Relaxed point defects in Ga2AlAsTe3 (Pc)

Each is one defect in a periodic cell, named by the atoms that it adds and removes. Nearby atoms may have rearranged, and its site needn't be the most stable one. Unless it was free, the lattice is the bulk crystal's, which may come from another functional.

One Te vacancy (Al8As8Ga16Te23, charge +2), relaxed in r2SCAN+rVV10:
55
Lattice="4.7792 -8.2565 6.7381 4.7792 8.2565 6.7381 -4.7223 0 13.4363" pbc="T T T"
Ga 2.283 -1.221 3.361
Te 2.609 -0.994 5.997
As 2.458 3.115 6.031
Ga 1.083 1.114 6.67
Al 1.248 -3.109 6.813
Te 4.768 -1.147 8.992
Te 4.726 7.282 9.124
As 1.187 -3.125 9.302
Te 1.379 0.98 9.317
As 1.276 5.14 9.32
Te 4.668 2.843 9.405
Ga 7.078 -1.151 10.132
Ga -0.111 -1.126 10.071
Al 0.081 3.151 10.149
Ga 3.635 5.184 10.121
Al 7.172 3.137 10.153
Ga 3.397 -2.793 10.299
Te 3.658 -7.079 12.113
Te 3.519 0.982 12.437
Te -3.63 0.887 12.585
As 0.113 3.14 12.634
As 7.137 3.131 12.643
As 0.083 -5.134 12.668
Te 0.214 -0.986 12.718
Te 7.372 -0.985 12.755
Te 3.522 5.418 12.761
Te 3.517 -2.846 12.872
Ga 2.454 -5.23 13.424
Ga 5.862 1.132 13.427
Ga -1.2 1.2 13.374
Al -1.104 -3.153 13.529
Ga 2.48 3.088 13.453
Al 6.061 -3.129 13.585
Te 2.386 -0.996 15.785
Te 2.323 7.326 15.843
As -1.099 -3.152 16.007
Te -0.981 0.936 16.036
As -1.087 5.154 16.012
Te 2.366 -5.42 16.075
Te 6.189 1.022 16.063
Te 2.339 2.87 16.085
Ga 1.289 -3.099 16.734
Ga 4.737 -1.148 16.806
Ga 1.306 5.186 16.81
Al 4.829 3.128 16.932
Al -1.831 3.123 17.099
Te 1.179 0.968 19.192
Te 1.191 -2.905 19.413
Te 5.006 -0.989 19.457
Te 1.176 5.361 19.453
Ga 0.037 -5.195 19.689
Ga 3.536 1.155 20.15
Ga 0.126 3.062 20.229
Al 3.702 -3.167 20.255
Te 3.796 0.987 22.811

One Te vacancy (Al8As8Ga16Te23, charge -2), relaxed in r2SCAN+rVV10:
55
Lattice="4.7792 -8.2565 6.7381 4.7792 8.2565 6.7381 -4.7223 0 13.4363" pbc="T T T"
Ga 2.307 -1.161 3.385
Al 2.425 3.139 3.426
As 2.449 3.117 5.937
As 2.444 -5.151 5.961
Te 2.571 -1.021 6.06
Ga 1.122 1.162 6.713
Ga 4.81 -5.27 6.793
Al 1.231 -3.19 6.882
Te 4.742 7.27 9.135
As 1.327 -3.161 9.33
As 1.28 5.102 9.285
Te 4.693 -5.226 9.4
Te 1.397 0.946 9.374
Te 4.742 2.814 9.377
Ga 4.002 -2.408 9.583
Ga 6.538 -1.102 9.893
Ga -0.086 -1.266 9.995
Ga 3.647 5.143 10.059
Al 0.088 3.132 10.173
Te 3.656 -2.869 12.496
Te 3.559 0.925 12.537
Te 3.517 -7.289 12.563
As 0.104 -5.113 12.643
Te 0.203 -1.029 12.688
Te 7.35 -0.995 12.694
As 0.077 3.107 12.658
Te 3.539 5.338 12.701
Ga 2.515 -5.059 13.364
Ga -1.244 1.122 13.415
Ga 2.445 3.05 13.443
Al 6.038 -3.116 13.525
Ga 5.944 1.104 13.476
Al -1.104 -3.168 13.556
Te 2.384 -1.005 15.813
Te 2.309 7.253 15.857
Te 2.377 -5.298 16.048
As -1.096 -3.121 16.054
Te -0.958 0.972 16.081
Te 6.186 0.993 16.144
Te 2.317 2.864 16.084
As -1.167 5.161 16.071
Ga 4.737 -1.18 16.8
Ga 1.191 5.143 16.785
Ga 1.269 -3.04 16.875
Al 4.834 3.176 16.885
Te 1.205 -7.29 19.12
Te 1.217 0.906 19.253
Te 4.977 -1.029 19.463
Te 1.172 5.318 19.455
Te 1.16 -2.92 19.555
Ga 3.587 1.186 20.207
Ga 0.085 3.014 20.159
Al 3.681 -3.194 20.36
Te 3.808 1.012 22.826
Al 2.53 3.13 23.645

One Te vacancy (Al8As8Ga16Te23, charge -1, atomic moments summing to 0.6 μB), relaxed in r2SCAN+rVV10:
55
Lattice="4.7792 -8.2565 6.7381 4.7792 8.2565 6.7381 -4.7223 0 13.4363" pbc="T T T"
Ga 2.321 -1.166 3.357
As 2.447 3.12 5.935
As 2.441 -5.145 5.951
Te 2.577 -0.997 6.024
Ga 1.111 1.167 6.694
Al 1.263 -3.163 6.862
Te 4.74 7.292 9.139
As 1.429 -3.09 9.323
As 1.278 5.122 9.305
Te 4.705 -5.258 9.399
Te 1.412 0.975 9.351
Te 4.717 2.836 9.382
Ga 4.076 -2.596 9.862
Ga 6.547 -1.262 9.924
Ga -0.047 -1.224 10
Ga 3.646 5.169 10.084
Al 0.082 3.14 10.173
Al 7.227 3.112 10.201
Te 3.517 -7.28 12.518
Te 3.539 0.94 12.521
As 0.097 -5.113 12.645
Te 3.623 -2.862 12.611
Te 7.304 -1.007 12.626
Te 0.205 -1.019 12.689
As 0.079 3.116 12.657
Te 3.549 5.357 12.729
Ga 2.487 -5.105 13.397
Ga -1.254 1.134 13.395
Ga 5.92 1.123 13.448
Ga 2.447 3.067 13.448
Al -1.112 -3.161 13.543
Al 6.046 -3.135 13.556
Te 2.369 -0.993 15.818
Te 2.343 7.273 15.853
As -1.103 -3.147 16.038
As -1.165 5.136 16.042
Te 2.354 -5.318 16.069
Te -0.933 0.97 16.054
Te 6.202 0.996 16.108
Te 2.383 2.911 16.097
Ga 4.726 -1.161 16.797
Ga 1.204 5.186 16.808
Ga 1.258 -3.041 16.859
Al -2.276 3.113 16.869
Al 4.918 3.211 16.888
Te 1.184 -7.296 19.125
Te 1.181 0.913 19.213
Te 1.15 -2.904 19.543
Te 4.985 -1.015 19.457
Te 1.154 5.338 19.471
Ga 0.085 -5.254 20.202
Ga 3.551 1.174 20.157
Ga 0.081 3.018 20.162
Al 3.673 -3.181 20.321
Te 3.667 0.91 22.795

One As vacancy (Al8As7Ga16Te24, charge -3), loosely relaxed in r2SCAN+rVV10:
55
Lattice="4.7792 -8.2565 6.7381 4.7792 8.2565 6.7381 -4.7223 0 13.4363" pbc="T T T"
As 2.489 3.212 5.79
As 2.475 -5.146 6.009
Te 2.577 -0.992 5.958
Ga 1.185 1.273 6.6
Al 1.27 -3.152 6.818
Ga 4.731 3.078 6.797
Te 4.739 7.305 9.132
Te 4.58 -0.843 9.196
As 1.289 -3.2 9.298
Te 1.275 0.921 9.29
As 1.258 5.099 9.336
Te 5.443 -5.027 9.448
Te 4.696 2.901 9.455
Ga 3.711 -3.085 10.045
Ga -0.173 -1.281 10.024
Ga 6.959 -1.317 10.075
Ga 3.634 5.221 10.121
Al 0.063 3.095 10.16
Al 7.22 3.104 10.245
Te 3.589 -7.267 12.389
Te 3.534 0.981 12.483
As 0.067 3.051 12.615
As 0.073 -5.201 12.667
Te 3.559 -2.923 12.726
Te 0.208 -1.081 12.671
Te 7.29 -0.964 12.77
Te 3.529 5.356 12.776
Ga 2.463 -5.221 13.411
Al -1.121 -3.224 13.532
Ga -1.234 1.077 13.456
Ga 5.877 1.153 13.485
Ga 2.411 3.044 13.48
Al 6.078 -3.193 13.586
Te 2.348 -1.022 15.822
Te 2.179 7.05 15.934
As -1.127 -3.184 16.003
Te -0.963 0.994 16.036
Te 2.34 -5.436 16.056
Te 6.187 0.97 16.128
Te 2.355 2.812 16.106
Ga -2.359 -1.117 16.713
Ga 1.233 -3.131 16.753
Ga 4.689 -1.208 16.831
Al 4.832 3.104 16.916
Ga 0.829 4.93 16.855
Te 1.173 -7.283 19.196
Te 1.138 0.996 19.198
Te 1.149 -2.901 19.349
Te 4.944 -1.069 19.483
Te 1.191 5.312 19.504
Ga 3.491 1.096 20.189
Ga 0.152 -5.179 20.266
Al 3.597 -3.28 20.319
Al 3.159 -3.514 22.834
Te 3.744 0.927 22.842

One As vacancy (Al8As7Ga16Te24, charge +1), loosely relaxed in r2SCAN+rVV10:
55
Lattice="4.7792 -8.2565 6.7381 4.7792 8.2565 6.7381 -4.7223 0 13.4363" pbc="T T T"
Ga 2.295 -1.111 3.32
As 2.476 3.245 5.754
As 2.396 -5.146 5.94
Te 2.562 -0.967 5.971
Ga 1.144 1.25 6.56
Ga 4.755 -5.2 6.725
Al 1.235 -3.138 6.792
Te 4.723 7.239 9.037
Te 4.687 -1.013 9.079
As 1.248 -3.153 9.283
Te 1.412 1.06 9.285
Te 4.71 2.852 9.319
As 1.252 5.113 9.297
Te 4.772 -5.369 9.375
Ga 7.016 -1.255 10.045
Ga 0.019 -1.123 10.037
Ga 3.596 -3.118 10.087
Ga 3.631 5.151 10.064
Al 7.196 3.117 10.193
Al 0.041 3.167 10.202
Te 3.514 -7.274 12.483
Te 3.503 0.991 12.45
As 0.074 -5.157 12.672
Te 3.508 -2.869 12.722
Te 0.24 -0.98 12.705
Te 7.353 -1.027 12.698
As 0.032 3.151 12.712
Te 3.522 5.394 12.691
Ga -1.259 1.148 13.408
Ga 5.859 1.134 13.427
Ga 2.429 3.106 13.424
Ga 2.443 -5.167 13.46
Al 6.014 -3.154 13.537
Al -1.051 -3.149 13.573
Te 2.352 -1.015 15.842
Te 2.417 7.268 15.762
As -1.099 -3.129 16.048
Te -0.993 1.104 16.045
Te 2.329 -5.398 16.098
Te 6.2 0.926 16.103
Te 2.364 2.792 16.077
Al -2.201 3.526 16.591
Ga 1.269 -3.101 16.847
Ga 4.693 -1.21 16.846
Al 4.895 3.093 16.924
Ga 1.952 5.159 17.035
Te 1.171 1.011 19.138
Te 1.165 -7.265 19.155
Te 1.107 -2.883 19.493
Te 1.21 5.449 19.496
Te 4.885 -1.103 19.563
Ga 0.075 3.103 20.115
Ga 3.506 1.13 20.171
Al 3.52 -3.248 20.513
Te 3.807 0.919 22.814

One Ga vacancy (Al8As8Ga15Te24, charge -3), relaxed in r2SCAN+rVV10:
55
Lattice="4.7792 -8.2565 6.7381 4.7792 8.2565 6.7381 -4.7223 0 13.4363" pbc="T T T"
Ga 2.364 -1.081 3.335
As 2.428 3.149 5.938
As 2.45 -5.089 5.954
Te 2.564 -0.986 6.022
Ga 1.118 1.177 6.725
Al 1.235 -3.136 6.816
Te 4.779 -0.966 9.127
Te 4.771 7.255 9.081
Te 4.729 -5.34 9.339
As 1.27 -3.13 9.296
Te 4.754 2.864 9.334
As 1.262 5.117 9.292
Te 1.377 0.986 9.374
Ga 3.649 -3.074 10.079
Ga 7.144 -1.18 10.098
Ga 3.651 5.18 10.053
Ga -0.063 -1.201 10.16
Al 0.091 3.163 10.29
Te 3.542 -7.224 12.48
Te 3.523 1.029 12.486
As 0.062 -5.181 12.668
Te 3.525 -2.816 12.712
Te 0.109 -0.993 12.727
As -0.029 2.963 12.715
Te 3.545 5.414 12.682
Te 7.388 -0.976 12.765
Ga 5.892 1.197 13.414
Ga 2.324 3.156 13.357
Ga 2.439 -5.126 13.476
Al -1.044 -3.144 13.503
Al 6.016 -3.128 13.541
Te 2.36 -1.028 15.801
Te 2.4 7.213 15.773
Te -1.063 0.998 15.918
As -1.094 -3.122 16.016
Te 2.376 2.884 16.026
As -1.085 5.09 16.009
Te 2.373 -5.391 16.105
Te 6.175 0.993 16.086
Ga 1.262 -3.102 16.847
Ga 4.712 -1.173 16.802
Ga 1.277 5.157 16.805
Al -2.255 3.065 16.879
Al 4.851 3.151 16.92
Te 1.169 1.019 19.052
Te 1.311 -7.211 19.175
Te 1.194 5.384 19.445
Te 1.174 -2.842 19.473
Te 4.972 -1.011 19.458
Ga 0.149 -5.244 20.089
Ga 0.092 3.082 20.114
Al 3.71 -3.24 20.225
Ga 3.466 1.122 20.201
Te 3.887 0.992 22.858
Al 2.524 3.152 23.65

One Ga vacancy (Al8As8Ga15Te24, charge -2, atomic moments summing to 0.6 μB), relaxed in r2SCAN+rVV10:
55
Lattice="4.7792 -8.2565 6.7381 4.7792 8.2565 6.7381 -4.7223 0 13.4363" pbc="T T T"
Te -0.011 -0.952 2.381
As 2.45 -5.105 5.932
As 2.429 3.145 5.931
Te 2.587 -0.978 6.023
Ga 1.131 1.176 6.728
Al 1.255 -3.136 6.807
Te 4.741 -0.978 9.16
Te 4.73 -5.37 9.337
As 1.259 -3.142 9.287
Te 4.728 2.875 9.334
As 1.259 5.122 9.293
Te 1.381 0.987 9.373
Ga 3.643 5.193 10.042
Ga 3.625 -3.102 10.077
Ga 7.117 -1.201 10.088
Ga -0.045 -1.204 10.158
Al 7.222 3.158 10.191
Al 0.107 3.163 10.299
Te 3.556 -7.23 12.459
Te 3.523 1.028 12.478
Te -3.343 1.059 12.535
As 0.061 -5.166 12.662
Te 3.508 -2.865 12.733
Te 0.119 -0.989 12.724
As -0.008 2.972 12.721
Te 3.56 5.421 12.685
Te 7.37 -0.984 12.752
Ga 5.888 1.189 13.411
Ga 2.341 3.156 13.359
Ga 2.422 -5.172 13.479
Al -1.049 -3.132 13.502
Al 6.014 -3.14 13.546
Te 2.365 -1.011 15.78
Te 2.396 7.252 15.817
Te -1.079 0.993 15.879
As -1.098 -3.123 16.009
Te 2.363 2.886 16.034
As -1.092 5.091 16.002
Te 6.171 0.992 16.08
Te 2.369 -5.38 16.156
Ga 1.255 -3.07 16.833
Ga 4.71 -1.168 16.793
Ga -2.346 -1.083 16.779
Ga 1.27 5.163 16.792
Al -2.248 3.062 16.873
Al 4.841 3.143 16.909
Te 1.177 1.001 19.101
Te 4.989 -1.012 19.45
Te 1.194 5.383 19.438
Te 1.178 -2.842 19.468
Ga 0.134 -5.212 20.098
Ga 0.086 3.085 20.115
Al 3.719 -3.235 20.223
Ga 3.504 1.123 20.157
Te 3.819 0.983 22.814

One Al vacancy (Al7As8Ga16Te24, charge -3), relaxed in r2SCAN+rVV10:
55
Lattice="4.7792 -8.2565 6.7381 4.7792 8.2565 6.7381 -4.7223 0 13.4363" pbc="T T T"
Ga 2.335 -1.159 3.333
As 2.47 -5.133 5.93
As 2.444 3.134 5.944
Te 2.606 -0.996 6.005
Ga 1.109 1.153 6.67
Al 1.258 -3.164 6.793
Te 4.74 7.261 9.129
Te 4.748 -0.984 9.161
Te 4.742 -5.376 9.336
As 1.267 -3.132 9.286
Te 1.376 0.976 9.332
As 1.236 5.128 9.33
Te 4.722 2.896 9.351
Ga -0.091 -1.172 10.049
Ga 3.649 -3.099 10.067
Ga 3.608 5.181 10.098
Al 0.082 3.123 10.274
Te 3.553 0.97 12.441
Te 3.519 -7.31 12.477
As 0.084 -5.1 12.651
Te 3.547 -2.919 12.716
Te 0.214 -0.989 12.703
Te 7.346 -1.005 12.748
As -0.006 3.309 12.71
Te 3.53 5.336 12.732
Ga -1.185 1.275 13.347
Ga 5.898 1.172 13.42
Ga 2.331 3.019 13.382
Ga 2.445 -5.205 13.471
Al -1.104 -3.134 13.529
Al 6.038 -3.156 13.588
Te 2.371 -1.029 15.793
As -1.113 5.104 15.825
Te 2.342 7.235 15.804
As -1.08 -3.138 16.006
Te 2.359 -5.37 16.098
Te -0.972 1.01 16.054
Te 6.159 1.008 16.066
Te 2.361 2.884 16.063
Ga 1.147 5.156 16.769
Ga 1.267 -3.069 16.917
Ga 4.691 -1.14 16.896
Al -2.245 3.228 16.883
Al 4.841 3.154 16.899
Te 1.187 -7.281 19.23
Te 1.192 0.993 19.195
Te 1.192 5.381 19.428
Te 1.326 -2.899 19.469
Te 4.916 -1.013 19.462
Ga 0.164 -5.086 20.104
Ga 3.597 1.12 20.093
Ga 0.102 3.089 20.143
Te 3.801 0.986 22.787
Ga 2.421 -1.282 23.497
Al 2.506 3.139 23.62

One Al vacancy (Al7As8Ga16Te24, charge -2, atomic moments summing to 0.6 μB), relaxed in r2SCAN+rVV10:
55
Lattice="4.7792 -8.2565 6.7381 4.7792 8.2565 6.7381 -4.7223 0 13.4363" pbc="T T T"
Ga 2.346 -1.153 3.324
As 2.47 -5.127 5.924
As 2.44 3.136 5.936
Te 2.598 -0.999 5.991
Ga 1.118 1.157 6.67
Al 1.254 -3.163 6.789
Te 4.765 -0.985 9.139
Te 4.735 7.276 9.142
Te 4.737 -5.382 9.342
As 1.266 -3.133 9.28
Te 1.381 0.982 9.331
As 1.233 5.128 9.323
Te 4.711 2.892 9.354
Ga -0.072 -1.169 10.047
Ga 3.643 -3.099 10.062
Ga 3.598 5.185 10.096
Al 7.221 3.139 10.18
Al 0.079 3.128 10.271
Te 3.511 -7.333 12.507
Te 3.56 0.936 12.461
As 0.079 -5.095 12.647
Te 3.537 -2.907 12.725
Te 0.211 -0.982 12.697
Te 7.347 -1.006 12.736
As -0.008 3.313 12.708
Te 3.519 5.338 12.743
Ga 5.916 1.173 13.418
Ga -1.177 1.277 13.351
Ga 2.326 3.011 13.367
Ga 2.435 -5.201 13.462
Al -1.106 -3.128 13.524
Al 6.036 -3.154 13.583
Te 2.375 -1.014 15.811
As -1.115 5.1 15.802
Te 2.343 7.258 15.825
As -1.087 -3.139 16.002
Te 2.352 -5.365 16.108
Te -0.965 1.014 16.053
Te 6.161 1.01 16.065
Te 2.357 2.875 16.061
Ga 1.14 5.154 16.752
Ga 1.249 -3.058 16.918
Ga 4.712 -1.14 16.899
Al -2.244 3.229 16.876
Al 4.839 3.155 16.896
Te 1.189 0.965 19.235
Te 1.185 -7.307 19.25
Te 1.183 5.385 19.427
Te 1.348 -2.909 19.494
Te 4.917 -1.019 19.464
Ga 0.158 -5.096 20.098
Ga 3.612 1.121 20.092
Ga 0.093 3.09 20.133
Te 3.808 0.993 22.785
Ga 2.45 -1.276 23.49

One interstitial Te atom (Al8As8Ga16Te25, charge -2), relaxed in r2SCAN+rVV10:
57
Lattice="4.7792 -8.2565 6.7381 4.7792 8.2565 6.7381 -4.7223 0 13.4363" pbc="T T T"
Al 2.283 3.308 3.333
As 2.423 3.167 5.843
As 2.439 -5.113 5.918
Te 2.616 -0.949 5.983
Ga 1.144 1.209 6.656
Al 1.264 -3.098 6.828
Te 4.937 -6.273 9.112
Te 4.813 7.152 9.073
As 1.315 -2.873 9.241
Te 4.87 -0.404 9.343
Te 1.381 1.069 9.322
Te 4.743 2.816 9.308
As 1.301 5.169 9.257
Te 4.967 -3.215 9.36
Ga -0.148 -1.087 9.913
Ga 3.67 5.102 10.068
Al 0.131 3.228 10.181
Ga 3.017 -4.539 10.652
Te -3.488 0.832 12.229
Te 3.523 -7.227 12.519
Te 3.49 1.012 12.498
As 0.122 -5.082 12.641
Te 0.2 -0.981 12.6
Te 7.372 -0.986 12.719
As 0.111 3.157 12.665
Te 3.557 5.387 12.681
Te 3.475 -2.829 12.885
Ga -1.222 1.15 13.394
Ga 5.891 1.154 13.378
Al -1.089 -3.121 13.509
Al 5.986 -3.144 13.51
Ga 2.467 3.125 13.505
Ga 2.446 -5.116 13.588
Te 2.274 7.311 15.694
Te 2.272 -0.858 15.921
As -1.065 -3.081 15.998
Te 6.148 0.983 16.03
Te -0.847 1.099 16.04
As -1.013 5.196 15.989
Te 2.508 2.952 16.121
Te 2.401 -5.366 16.185
Ga 4.691 -1.139 16.689
Ga 1.303 -3.047 16.813
Ga -2.292 -1.06 16.753
Ga 1.341 5.202 16.759
Al 5.121 3.326 16.883
Te 1.207 0.982 19.08
Te 4.963 -0.96 19.358
Te 1.18 5.355 19.42
Te 1.168 -3.011 19.453
Ga 0.117 -5.413 20.056
Ga 3.544 1.224 20.095
Ga 0.073 3.049 20.073
Al 3.702 -3.115 20.255
Te 3.987 1.167 22.753
Ga 2.535 -0.981 23.461
Al 2.509 3.199 23.605

One interstitial Te atom (Al8As8Ga16Te25, charge -1, atomic moments summing to 0.6 μB), loosely relaxed in r2SCAN+rVV10:
57
Lattice="4.7792 -8.2565 6.7381 4.7792 8.2565 6.7381 -4.7223 0 13.4363" pbc="T T T"
Al 2.282 3.323 3.345
As 2.408 3.153 5.849
As 2.46 -5.147 5.895
Te 2.622 -0.972 6.018
Ga 1.129 1.181 6.665
Al 1.298 -3.155 6.811
Te 4.784 7.187 9.089
Te 4.846 -6.156 9.156
As 1.209 -3.106 9.267
Te 5.044 -3.06 9.282
Te 4.929 -0.283 9.349
Te 1.426 1.034 9.328
Te 4.768 2.876 9.279
As 1.299 5.148 9.274
Ga -0.042 -1.135 10.021
Ga 3.666 5.128 10.078
Al 0.124 3.19 10.174
Ga 3.127 -4.245 10.574
Te -3.486 0.843 12.241
Te 3.526 -7.233 12.471
Te 3.493 1.017 12.49
As 0.089 -5.104 12.628
Te 0.232 -0.987 12.676
Te 7.372 -0.984 12.744
As 0.094 3.151 12.654
Te 3.578 5.384 12.699
Te 3.455 -2.831 12.9
Ga -1.224 1.153 13.406
Ga 5.886 1.154 13.388
Ga 2.427 -5.156 13.538
Al -1.1 -3.133 13.513
Al 6.001 -3.147 13.523
Ga 2.448 3.129 13.47
Te 2.418 7.288 15.705
Te 2.337 -0.89 15.868
As -1.063 -3.077 15.996
As -1.007 5.218 15.992
Te 2.403 -5.39 16.147
Te 6.135 1.008 16.058
Te -0.913 1.079 16.059
Te 2.317 2.91 16.083
Ga 4.723 -1.153 16.74
Ga 1.317 -3.061 16.774
Ga -2.332 -1.086 16.776
Ga 1.337 5.242 16.76
Al 4.83 3.198 16.868
Te 1.216 0.972 19.072
Te 1.178 -3.004 19.405
Te 4.998 -0.968 19.396
Te 1.178 5.373 19.417
Ga 0.126 -5.395 20.049
Ga 0.076 3.057 20.036
Ga 3.542 1.194 20.118
Al 3.699 -3.115 20.252
Te 4.041 1.161 22.755
Ga 2.569 -0.953 23.489
Al 2.54 3.187 23.587

One interstitial As atom (Al8As9Ga16Te24, charge +1), loosely relaxed in r2SCAN+rVV10:
57
Lattice="4.7792 -8.2565 6.7381 4.7792 8.2565 6.7381 -4.7223 0 13.4363" pbc="T T T"
Al 2.385 3.118 3.395
As 2.424 -5.038 5.942
As 2.48 3.195 5.894
Te 2.617 -0.986 5.983
Ga 1.258 1.211 6.687
Ga 4.737 -4.724 6.782
Al 1.221 -3.088 6.826
Te 4.862 6.783 8.973
As 5.123 -4.092 9.111
Te -2.423 -0.785 9.131
Te 4.725 -0.781 9.114
As 1.213 -3.059 9.313
Te 1.41 1.022 9.327
Te 4.74 2.775 9.341
As 1.266 5.127 9.311
Te 4.827 -6.746 9.599
Ga 7.1 -1.166 10.025
Ga -0.082 -1.096 10.064
Ga 3.481 -2.79 10.198
Al 0.08 3.159 10.166
Ga 3.587 4.967 10.22
Te 3.666 -7.225 12.325
Te 3.605 1.043 12.387
As 0.086 -5.108 12.644
Te 7.358 -0.986 12.703
Te 0.227 -0.92 12.708
As 0.094 3.158 12.651
Te 3.507 -2.833 12.827
Te 3.48 5.408 12.8
Ga 2.442 -5.154 13.391
Ga 5.94 1.188 13.413
Al -1.084 -3.103 13.491
Ga -1.169 1.227 13.537
Ga 2.46 3.055 13.464
Al 6.048 -3.127 13.558
Te 2.395 -0.861 15.77
As -1.03 -3.164 15.967
As -1.04 5.123 15.998
Te 2.368 -5.405 16.065
Te -0.789 0.978 16.143
Te 6.102 0.99 16.063
Te 2.367 2.927 16.089
Ga 1.351 -3.03 16.62
Ga 1.32 5.274 16.684
Ga -2.282 -1.195 16.759
Ga 4.7 -1.163 16.801
Al 4.858 3.177 16.906
Te 1.302 -2.71 19.222
Te 1.218 1.075 19.234
Te 1.239 5.476 19.323
Te 5.044 -0.936 19.449
Te 1.026 -7.109 19.887
Ga 0.135 3.206 20.148
Ga 3.568 1.185 20.208
Al 3.718 -3.092 20.259
Te 3.872 1.005 22.869
Al 2.512 3.154 23.621

One interstitial As atom (Al8As9Ga16Te24, charge +3), loosely relaxed in r2SCAN+rVV10:
57
Lattice="4.7792 -8.2565 6.7381 4.7792 8.2565 6.7381 -4.7223 0 13.4363" pbc="T T T"
Ga 2.318 -1.149 3.359
As 2.405 -5.148 5.936
As 2.445 3.087 5.938
Te 2.632 -0.998 6.016
Ga 1.119 1.124 6.707
Ga 4.682 -5.364 6.815
Al 1.27 -3.139 6.802
Ga 4.764 3.105 6.792
Te 4.736 7.28 9.177
As 1.253 -3.106 9.271
As 1.295 5.117 9.302
Te 4.736 -5.42 9.422
Te 4.733 -0.876 9.365
Te 1.399 1.01 9.352
Te 4.751 2.867 9.397
Ga 3.582 -3.189 10.069
Ga -0.055 -1.133 10.052
Ga 3.642 5.177 10.113
Al 0.098 3.164 10.186
Ga 7.237 -1.161 10.276
Te 3.545 -7.289 12.478
Te 3.569 0.916 12.486
As 0.176 -5.032 12.637
Te 3.609 -2.84 12.687
Te 0.24 -0.985 12.697
As 0.138 3.091 12.667
Te 3.539 5.342 12.752
Te 7.469 -0.98 12.871
Ga 2.541 -5.151 13.435
Ga -1.217 1.146 13.397
Ga 2.487 3.026 13.445
Al -1.096 -3.114 13.527
Ga 5.905 1.138 13.476
Al 6.095 -3.162 13.566
Te 2.424 -0.901 15.763
Te 2.378 7.313 15.809
As -1.105 -3.104 16.004
Te -0.954 0.982 16.05
As -1.078 5.123 16.044
Te 2.374 -5.319 16.076
Te 6.213 1.008 16.116
Te 2.373 2.905 16.125
Ga 1.279 -2.988 16.6
Ga 4.77 -1.164 16.759
Ga 1.31 5.227 16.809
Al -2.246 3.125 16.9
Al 4.884 3.163 16.898
Te 1.311 1.041 19.036
Te 1.212 -7.257 19.104
Te 1.288 -3.143 19.355
Te 5.071 -1.014 19.416
Te 1.179 5.34 19.452
Ga 3.769 1.228 20.105
Al 3.802 -3.186 20.303
As 1.698 -0.925 20.797
Te 3.858 1.01 22.791
Al 2.535 3.161 23.632

One interstitial As atom (Al8As9Ga16Te24, charge -1), loosely relaxed in r2SCAN+rVV10:
57
Lattice="4.7792 -8.2565 6.7381 4.7792 8.2565 6.7381 -4.7223 0 13.4363" pbc="T T T"
Al 2.228 3.269 3.373
As 2.48 -5.166 5.923
As 2.409 3.135 5.871
Te 2.633 -0.982 5.979
Ga 1.131 1.163 6.647
Al 1.351 -3.152 6.823
Te 4.762 7.187 9.021
As 5.192 -3.544 9.128
Te 4.711 -6.189 9.21
Te 4.708 -0.514 9.241
As 1.261 -3.041 9.315
Te 1.367 1.029 9.32
Te 4.683 2.872 9.345
As 1.25 5.15 9.29
Ga 7.086 -1.173 10.003
Ga -0.103 -1.122 10.043
Ga 3.641 5.156 10.08
Al 0.063 3.182 10.158
Al 7.196 3.156 10.17
Ga 3.46 -2.592 10.345
Te -3.446 0.845 12.142
Te 3.546 -7.277 12.414
Te 3.515 1.011 12.472
As 0.079 -5.128 12.627
As 0.089 3.13 12.639
Te 0.239 -1.007 12.694
Te 7.349 -1.01 12.685
Te 3.612 5.374 12.723
Te 3.471 -2.806 12.958
Ga 2.45 -5.186 13.39
Ga -1.238 1.136 13.397
Ga 5.894 1.148 13.391
Ga 2.452 3.113 13.436
Al -1.105 -3.151 13.522
Al 6.03 -3.157 13.54
Te 2.387 7.264 15.69
Te 2.244 -0.88 15.944
Te 2.362 -5.356 16.011
As -1.102 -3.122 16
Te -0.94 1.066 16.046
As -1.012 5.127 16.008
Te 6.132 0.978 16.062
Te 2.401 2.941 16.07
Ga -2.365 -1.108 16.737
Ga 4.655 -1.147 16.745
Ga 1.271 -3.087 16.81
Ga 1.324 5.234 16.778
Al 4.897 3.19 16.891
Te 1.171 0.979 19.141
Te 4.985 -1.007 19.408
Te 1.178 5.359 19.432
Te 1.153 -3.07 19.456
Ga 0.145 -5.494 20.105
Ga 3.53 1.149 20.109
Ga 0.065 3.063 20.121
Al 3.682 -3.157 20.269
Te 3.833 1.04 22.759

One interstitial As atom (Al8As9Ga16Te24, charge -3), loosely relaxed in r2SCAN+rVV10:
57
Lattice="4.7792 -8.2565 6.7381 4.7792 8.2565 6.7381 -4.7223 0 13.4363" pbc="T T T"
Al 2.115 3.471 3.347
As 2.417 3.179 5.843
As 2.428 -5.106 5.915
Te 2.611 -0.933 5.96
Ga 1.14 1.222 6.652
Al 1.26 -3.078 6.8
Te 4.884 -6.291 9.107
Te 4.789 7.119 9.088
As 1.334 -2.797 9.199
As 5.013 -3.32 9.31
Te 1.37 1.087 9.328
Te 4.727 2.71 9.311
As 1.301 5.162 9.268
Te 4.833 -0.663 9.359
Ga -0.158 -1.057 9.908
Ga 3.693 5.025 10.043
Al 0.115 3.236 10.189
Al 7.204 3.187 10.164
Ga 3.134 -4.323 10.512
Te -3.48 0.877 12.196
Te 3.527 -7.218 12.509
Te 3.504 1.016 12.488
Te 0.184 -0.975 12.599
As 0.135 -5.079 12.654
Te 7.386 -0.981 12.723
As 0.112 3.159 12.676
Te 3.551 5.376 12.656
Te 3.498 -2.797 12.864
Ga -1.238 1.16 13.415
Ga 5.9 1.154 13.393
Ga 2.472 -5.087 13.543
Al -1.078 -3.125 13.526
Al 5.996 -3.135 13.525
Ga 2.476 3.12 13.529
Te 2.262 7.294 15.689
Te 2.242 -0.871 15.923
As -1.077 -3.088 16.013
Te 6.171 0.948 16.04
Te -0.911 1.144 16.047
As -0.988 5.183 16.005
Te 2.617 2.961 16.142
Te 2.401 -5.352 16.155
Ga 4.671 -1.141 16.667
Ga -2.303 -1.046 16.73
Ga 1.369 5.171 16.769
Ga 1.289 -3.053 16.872
Al 5.323 3.353 16.926
Te 1.202 0.984 19.09
Te 4.939 -0.966 19.347
Te 1.19 5.351 19.434
Te 1.142 -3.013 19.529
Ga 0.096 -5.407 20.099
Ga 3.542 1.226 20.1
Ga 0.063 3.046 20.088
Al 3.695 -3.12 20.279
Te 3.952 1.15 22.758
Ga 2.516 -1.034 23.459
